Relaxed structures from a DFT study of these cases:
- Sn on Co's site in CoSi (P213)
- Sn on Si's site in CoSi (P213)

They can include metastable forms and reference structures, such as a clean host or a free molecule. Learned potentials proposed many of the starting structures, and made any amorphous part.

A periodic cell (Co107Si108Sn), relaxed in r2SCAN:
216
Lattice="13.1487 0 0 0 13.1487 0 0 0 13.1487" pbc="T T T"
Co 5.072 0.642 0.613
Co 9.368 0.653 0.618
Co 5.035 5.035 0.642
Co 9.408 5.022 0.635
Co 0.613 5.072 0.642
Co 5.031 9.401 0.635
Co 9.398 9.4 0.64
Sn 0.678 0.678 0.678
Si 5.912 2.897 0.681
Si 10.268 2.885 0.658
Si 1.644 3.139 0.682
Si 1.51 7.26 0.687
Si 5.901 7.262 0.684
Si 10.27 7.257 0.683
Co 0.618 9.368 0.653
Si 1.57 11.402 0.728
Si 5.901 11.63 0.68
Si 10.242 11.636 0.672
Si 7.26 0.687 1.51
Co 8.129 2.838 1.55
Si 2.908 5.119 1.544
Si 7.267 5.074 1.507
Si 11.631 5.076 1.503
Si 2.908 9.409 1.517
Si 7.259 9.446 1.507
Si 11.627 9.444 1.514
Co 12.511 11.648 1.517
Si 3.139 0.682 1.644
Si 11.402 0.728 1.57
Co 12.578 2.769 1.558
Co 3.777 2.875 1.553
Co 3.757 7.224 1.552
Co 8.129 7.214 1.551
Co 12.501 7.215 1.558
Co 3.759 11.579 1.556
Co 8.115 11.594 1.552
Co 10.329 3.736 2.814
Co 5.945 3.754 2.839
Co 1.55 8.129 2.838
Co 5.937 8.126 2.834
Co 10.314 8.121 2.834
Co 5.932 12.514 2.831
Co 1.558 12.578 2.769
Si 5.119 1.544 2.908
Si 9.409 1.517 2.908
Co 1.553 3.777 2.875
Si 0.681 5.912 2.897
Si 5.082 5.901 2.886
Si 9.449 5.887 2.875
Si 0.658 10.268 2.885
Si 5.076 10.267 2.881
Si 9.438 10.258 2.876
Co 10.278 12.476 2.859
Si 0.682 1.644 3.139
Si 3.715 3.715 3.715
Si 8.083 3.707 3.701
Si 12.441 3.732 3.715
Co 7.22 5.935 3.746
Co 11.591 5.937 3.742
Si 3.701 8.083 3.707
Si 8.08 8.078 3.699
Si 12.456 8.082 3.702
Co 2.814 10.329 3.736
Co 7.21 10.313 3.746
Co 11.596 10.321 3.731
Si 3.715 12.441 3.732
Si 8.067 12.454 3.709
Si 12.455 12.471 3.696
Co 2.875 1.553 3.777
Co 7.224 1.552 3.757
Co 11.579 1.556 3.759
Co 2.839 5.945 3.754
Co 5.035 0.642 5.035
Co 9.401 0.635 5.031
Co 0.642 5.035 5.035
Co 5.031 5.031 5.031
Co 9.408 5.022 5.021
Co 0.635 9.408 5.022
Co 5.021 9.408 5.022
Co 9.404 9.402 5.022
Co 0.642 0.613 5.072
Si 1.544 2.908 5.119
Si 5.901 2.886 5.082
Si 10.267 2.881 5.076
Si 1.507 7.267 5.074
Si 5.894 7.263 5.072
Si 10.268 7.258 5.069
Si 1.503 11.631 5.076
Si 5.893 11.639 5.076
Si 10.264 11.631 5.077
Si 2.897 0.681 5.912
Si 7.262 0.684 5.901
Si 11.63 0.68 5.901
Co 3.754 2.839 5.945
Co 8.126 2.834 5.937
Co 12.514 2.831 5.932
Si 2.886 5.082 5.901
Si 7.263 5.072 5.894
Si 11.639 5.076 5.893
Co 3.746 7.22 5.935
Co 8.126 7.215 5.934
Co 12.507 7.217 5.931
Si 2.875 9.449 5.887
Si 7.259 9.447 5.89
Si 11.637 9.448 5.885
Co 3.742 11.591 5.937
Co 8.12 11.594 5.938
Co 12.502 11.591 5.928
Co 5.935 3.746 7.22
Co 10.313 3.746 7.21
Co 1.552 3.757 7.224
Co 1.551 8.129 7.214
Co 5.934 8.126 7.215
Co 10.314 8.125 7.21
Co 1.558 12.501 7.215
Co 5.931 12.507 7.217
Co 10.307 12.504 7.212
Si 0.687 1.51 7.26
Si 5.074 1.507 7.267
Si 9.446 1.507 7.259
Si 0.684 5.901 7.262
Si 5.072 5.894 7.263
Si 9.447 5.89 7.259
Si 0.683 10.27 7.257
Si 5.069 10.268 7.258
Si 9.443 10.264 7.255
Co 2.838 1.55 8.129
Co 7.214 1.551 8.129
Co 11.594 1.552 8.115
Si 3.707 3.701 8.083
Si 8.078 3.699 8.08
Si 12.454 3.709 8.067
Co 2.834 5.937 8.126
Co 7.215 5.934 8.126
Co 11.594 5.938 8.12
Si 3.699 8.08 8.078
Si 8.078 8.078 8.078
Si 12.46 8.08 8.074
Co 2.834 10.314 8.121
Co 7.21 10.314 8.125
Co 11.591 10.31 8.116
Si 3.702 12.456 8.082
Si 8.074 12.46 8.08
Si 12.454 12.454 8.062
Co 0.653 0.618 9.368
Co 5.022 0.635 9.408
Co 9.4 0.64 9.398
Si 1.517 2.908 9.409
Si 5.887 2.875 9.449
Si 10.258 2.876 9.438
Co 0.635 5.031 9.401
Co 5.022 5.021 9.408
Co 9.402 5.022 9.404
Si 1.507 7.259 9.446
Si 5.89 7.259 9.447
Si 10.264 7.255 9.443
Co 0.64 9.398 9.4
Co 5.022 9.404 9.402
Co 9.4 9.4 9.4
Si 1.514 11.627 9.444
Si 5.885 11.637 9.448
Si 10.254 11.632 9.43
Si 11.636 0.672 10.242
Si 2.885 0.658 10.268
Si 7.257 0.683 10.27
Co 3.736 2.814 10.329
Co 8.121 2.834 10.314
Co 12.476 2.859 10.278
Si 2.881 5.076 10.267
Si 7.258 5.069 10.268
Si 11.631 5.077 10.264
Co 3.746 7.21 10.313
Co 8.125 7.21 10.314
Co 12.504 7.212 10.307
Si 2.876 9.438 10.258
Si 7.255 9.443 10.264
Si 11.632 9.43 10.254
Co 3.731 11.596 10.321
Co 8.116 11.591 10.31
Co 12.51 11.567 10.277
Si 0.728 1.57 11.402
Si 5.076 1.503 11.631
Si 9.444 1.514 11.627
Co 5.937 3.742 11.591
Co 10.321 3.731 11.596
Co 1.556 3.759 11.579
Si 0.68 5.901 11.63
Si 5.076 5.893 11.639
Si 9.448 5.885 11.637
Co 1.552 8.115 11.594
Co 5.938 8.12 11.594
Co 10.31 8.116 11.591
Si 0.672 10.242 11.636
Si 5.077 10.264 11.631
Si 9.43 10.254 11.632
Co 1.517 12.511 11.648
Co 5.928 12.502 11.591
Co 10.277 12.51 11.567
Si 3.732 3.715 12.441
Si 12.355 12.355 12.355
Co 11.648 1.517 12.511
Co 7.215 1.558 12.501
Si 8.082 3.702 12.456
Si 12.471 3.696 12.455
Co 2.831 5.932 12.514
Co 7.217 5.931 12.507
Co 11.591 5.928 12.502
Si 3.709 8.067 12.454
Si 8.08 8.074 12.46
Si 12.454 8.062 12.454
Co 2.859 10.278 12.476
Co 7.212 10.307 12.504
Co 11.567 10.277 12.51
Si 3.696 12.455 12.471
Si 8.062 12.454 12.454
Co 2.769 1.558 12.578

A periodic cell (Co108Si107Sn), relaxed in r2SCAN:
216
Lattice="13.1487 0 0 0 13.1487 0 0 0 13.1487" pbc="T T T"
Co 0.627 0.627 0.627
Co 5.03 0.619 0.619
Co 9.404 0.634 0.633
Co 0.619 5.03 0.619
Co 5.016 5.025 0.643
Co 9.409 5.025 0.635
Co 0.633 9.404 0.634
Co 5.022 9.402 0.638
Co 9.405 9.405 0.637
Si 1.485 2.866 0.656
Si 5.901 2.877 0.671
Si 10.272 2.877 0.679
Si 1.498 7.264 0.68
Si 5.89 7.263 0.684
Si 10.273 7.262 0.684
Si 1.499 11.633 0.678
Si 5.892 11.634 0.682
Si 10.27 11.64 0.683
Co 3.743 2.771 1.44
Si 2.866 0.656 1.485
Si 7.264 0.68 1.498
Si 11.633 0.678 1.499
Co 8.142 2.819 1.545
Co 12.489 2.819 1.533
Si 2.835 5.081 1.461
Si 7.279 5.082 1.496
Si 11.638 5.069 1.503
Co 12.503 7.216 1.55
Si 2.876 9.451 1.503
Si 7.264 9.454 1.504
Si 11.64 9.451 1.504
Co 3.744 11.586 1.547
Co 12.503 11.592 1.548
Co 3.742 7.211 1.556
Co 8.133 7.22 1.552
Co 8.129 11.594 1.551
Si 5.081 1.461 2.835
Co 1.44 3.743 2.771
Co 10.319 3.746 2.829
Co 6.028 3.752 2.797
Co 1.545 8.142 2.819
Co 5.947 8.14 2.83
Co 10.32 8.131 2.83
Co 1.533 12.489 2.819
Co 5.944 12.495 2.826
Co 10.315 12.508 2.829
Si 0.656 1.485 2.866
Si 9.451 1.503 2.876
Si 0.671 5.901 2.877
Si 5.117 5.932 2.878
Si 9.456 5.893 2.878
Si 0.679 10.272 2.877
Si 5.072 10.274 2.876
Si 9.451 10.273 2.877
Co 2.771 1.44 3.743
Co 11.586 1.547 3.744
Co 7.211 1.556 3.742
Sn 3.693 3.693 3.693
Si 8.105 3.696 3.703
Si 12.446 3.696 3.698
Co 11.595 5.94 3.747
Si 3.703 8.105 3.696
Si 8.09 8.089 3.699
Si 12.461 8.085 3.697
Co 2.829 10.319 3.746
Co 7.217 10.321 3.748
Co 11.592 10.317 3.745
Si 3.698 12.446 3.696
Si 8.082 12.464 3.697
Si 12.454 12.457 3.695
Co 2.797 6.028 3.752
Co 7.238 5.952 3.754
Co 0.619 0.619 5.03
Co 5.025 0.643 5.016
Co 9.402 0.638 5.022
Co 0.643 5.016 5.025
Co 9.412 5.024 5.029
Co 0.635 9.409 5.025
Co 5.029 9.412 5.024
Co 9.408 9.409 5.024
Si 1.461 2.835 5.081
Si 5.932 2.878 5.117
Si 10.274 2.876 5.072
Co 5.093 5.093 5.093
Si 1.496 7.279 5.082
Si 5.909 7.283 5.082
Si 10.277 7.265 5.071
Si 1.503 11.638 5.069
Si 5.891 11.647 5.07
Si 10.27 11.643 5.069
Si 2.877 0.671 5.901
Si 7.263 0.684 5.89
Si 11.634 0.682 5.892
Co 8.14 2.83 5.947
Co 12.495 2.826 5.944
Si 2.878 5.117 5.932
Si 7.283 5.082 5.909
Si 11.647 5.07 5.891
Co 8.142 7.225 5.944
Co 12.51 7.215 5.939
Si 2.878 9.456 5.893
Si 7.266 9.458 5.894
Si 11.642 9.453 5.891
Co 3.747 11.595 5.94
Co 8.129 11.599 5.938
Co 12.506 11.594 5.939
Co 3.752 2.797 6.028
Co 3.754 7.238 5.952
Co 1.556 3.742 7.211
Co 10.321 3.748 7.217
Co 5.952 3.754 7.238
Co 1.552 8.133 7.22
Co 5.944 8.142 7.225
Co 10.323 8.131 7.216
Co 1.55 12.503 7.216
Co 5.939 12.51 7.215
Co 10.317 12.509 7.216
Si 0.68 1.498 7.264
Si 5.082 1.496 7.279
Si 9.454 1.504 7.264
Si 0.684 5.89 7.263
Si 5.082 5.909 7.283
Si 9.458 5.894 7.266
Si 0.684 10.273 7.262
Si 5.071 10.277 7.265
Si 9.452 10.274 7.262
Co 2.819 1.545 8.142
Co 7.22 1.552 8.133
Co 11.594 1.551 8.129
Si 3.696 3.703 8.105
Si 8.089 3.699 8.09
Si 12.464 3.697 8.082
Co 2.83 5.947 8.14
Co 7.225 5.944 8.142
Co 11.599 5.938 8.129
Si 3.699 8.09 8.089
Si 8.086 8.086 8.086
Si 12.463 8.082 8.083
Co 2.83 10.32 8.131
Co 7.216 10.323 8.131
Co 11.595 10.319 8.129
Si 3.697 12.461 8.085
Si 8.083 12.463 8.082
Si 12.46 12.461 8.081
Co 0.634 0.633 9.404
Co 5.025 0.635 9.409
Co 9.405 0.637 9.405
Co 0.638 5.022 9.402
Co 5.024 5.029 9.412
Co 9.409 5.024 9.408
Co 0.637 9.405 9.405
Co 5.024 9.408 9.409
Co 9.406 9.406 9.406
Si 1.503 2.876 9.451
Si 5.893 2.878 9.456
Si 10.273 2.877 9.451
Si 1.504 7.264 9.454
Si 5.894 7.266 9.458
Si 10.274 7.262 9.452
Si 1.504 11.64 9.451
Si 5.891 11.642 9.453
Si 10.272 11.642 9.452
Si 2.877 0.679 10.272
Si 7.262 0.684 10.273
Si 11.64 0.683 10.27
Co 3.746 2.829 10.319
Co 8.131 2.83 10.32
Co 12.508 2.829 10.315
Si 2.876 5.072 10.274
Si 7.265 5.071 10.277
Si 11.643 5.069 10.27
Co 3.748 7.217 10.321
Co 8.131 7.216 10.323
Co 12.509 7.216 10.317
Si 2.877 9.451 10.273
Si 7.262 9.452 10.274
Si 11.642 9.452 10.272
Co 3.745 11.592 10.317
Co 8.129 11.595 10.319
Co 12.508 11.594 10.317
Si 0.678 1.499 11.633
Si 5.069 1.503 11.638
Si 9.451 1.504 11.64
Co 1.547 3.744 11.586
Co 5.94 3.747 11.595
Co 10.317 3.745 11.592
Si 0.682 5.892 11.634
Si 5.07 5.891 11.647
Si 9.453 5.891 11.642
Co 1.551 8.129 11.594
Co 5.938 8.129 11.599
Co 10.319 8.129 11.595
Si 0.683 10.27 11.64
Si 5.069 10.27 11.643
Si 9.452 10.272 11.642
Co 1.548 12.503 11.592
Co 5.939 12.506 11.594
Co 10.317 12.508 11.594
Si 3.696 3.698 12.446
Co 2.819 1.533 12.489
Co 7.216 1.55 12.503
Co 11.592 1.548 12.503
Si 8.085 3.697 12.461
Si 12.457 3.695 12.454
Co 2.826 5.944 12.495
Co 7.215 5.939 12.51
Co 11.594 5.939 12.506
Si 3.697 8.082 12.464
Si 8.082 8.083 12.463
Si 12.461 8.081 12.46
Co 2.829 10.315 12.508
Co 7.216 10.317 12.509
Co 11.594 10.317 12.508
Si 3.695 12.454 12.457
Si 8.081 12.46 12.461
Si 12.458 12.458 12.458
